Relaxed structures from a DFT study of one Sb atom on free-standing monolayer 1H-NbS2 with two S vacancies, one in each face and as close as they can be

They can include metastable forms and reference structures, such as a clean host or a free molecule. Learned potentials proposed many of the starting structures, and made any amorphous part.

A slab (Nb16S30Sb), relaxed in rev-vdW-DF2:
47
Lattice="13.3287 0 0 -6.6643 11.543 0 0 0 17" pbc="T T F"
S 3.271 0.024 6.579
S 6.661 0.014 6.579
S 10.048 0.023 6.566
S 1.659 2.821 6.576
S 11.667 2.829 6.567
S 4.988 2.883 6.603
S 8.328 2.886 6.602
S -0.001 5.783 6.616
S 3.345 5.764 6.58
S 6.661 5.782 6.601
S 9.983 5.768 6.579
S -1.659 8.652 6.616
S 1.656 8.651 6.617
S 5.05 8.695 6.575
S 8.278 8.697 6.579
Nb 1.561 0.898 8.076
Nb 5.01 0.943 8.147
Nb 8.331 0.944 8.142
Nb 11.761 0.905 8.058
Nb 0.001 3.8 8.14
Nb 3.318 3.864 8.15
Nb 10.011 3.857 8.143
Nb 4.977 6.736 8.149
Nb 8.352 6.73 8.147
Nb -3.366 9.639 8.148
Nb 3.375 9.642 8.14
Nb 6.667 9.739 8.076
Nb 6.661 3.851 8.164
Nb -1.692 6.712 8.171
Nb 1.701 6.712 8.172
Nb 0.005 9.651 8.171
S 3.236 0.002 9.682
S 6.665 0.026 9.737
S -1.617 2.808 9.68
S 1.612 2.806 9.684
S 4.973 2.872 9.706
S 8.347 2.875 9.7
S 0 5.761 9.711
S 3.354 5.759 9.742
S 6.662 5.8 9.707
S 9.974 5.758 9.737
S -1.674 8.661 9.713
S 1.676 8.662 9.71
S 5.042 8.744 9.684
S 8.279 8.739 9.681
S 3.426 11.539 9.68
Sb 13.259 0.053 10.434

A slab (Nb16S30Sb), relaxed in rev-vdW-DF2:
47
Lattice="13.3287 0 0 -6.6643 11.543 0 0 0 17" pbc="T T F"
S 1.639 2.877 6.936
S 5.011 2.894 6.871
S 8.319 2.891 6.861
S -0.009 5.732 6.928
S -3.323 5.771 6.913
S 3.319 5.779 6.931
S 6.662 5.756 6.871
S -4.996 8.67 6.915
S -1.687 8.668 6.9
S 1.695 8.683 6.929
S 4.992 8.684 6.938
S -3.342 11.532 6.914
S 0.004 11.534 6.913
S 10.008 0.005 6.959
S 11.664 2.871 6.959
Nb 5.018 1.008 8.461
Nb 8.288 1.034 8.476
Nb -0.005 3.837 8.527
Nb 3.391 3.811 8.465
Nb 6.68 3.838 8.457
Nb 9.912 3.846 8.476
Nb 1.643 6.745 8.474
Nb 5.058 6.699 8.466
Nb 8.3 6.692 8.462
Nb -1.663 6.757 8.47
Nb -3.318 9.609 8.501
Nb -0.02 9.603 8.47
Nb 3.339 9.628 8.528
Nb 1.942 1.089 8.575
Nb 11.377 1.126 8.645
Nb 6.692 9.315 8.58
S 5.025 2.901 10.046
S 6.664 5.739 10.047
S -3.335 5.78 10.018
S 3.328 5.772 10
S -0.01 11.54 10.018
S 9.851 0.003 10.139
Sb 13.311 0.01 10.108
S 8.292 2.907 10.074
S 1.705 2.968 10.107
S 11.586 3.009 10.138
S -0.01 5.777 10.053
S -4.939 8.572 10.111
S 4.945 8.58 10.11
S -1.666 8.656 10.061
S 1.655 8.661 10.053
S -3.231 11.533 10.109
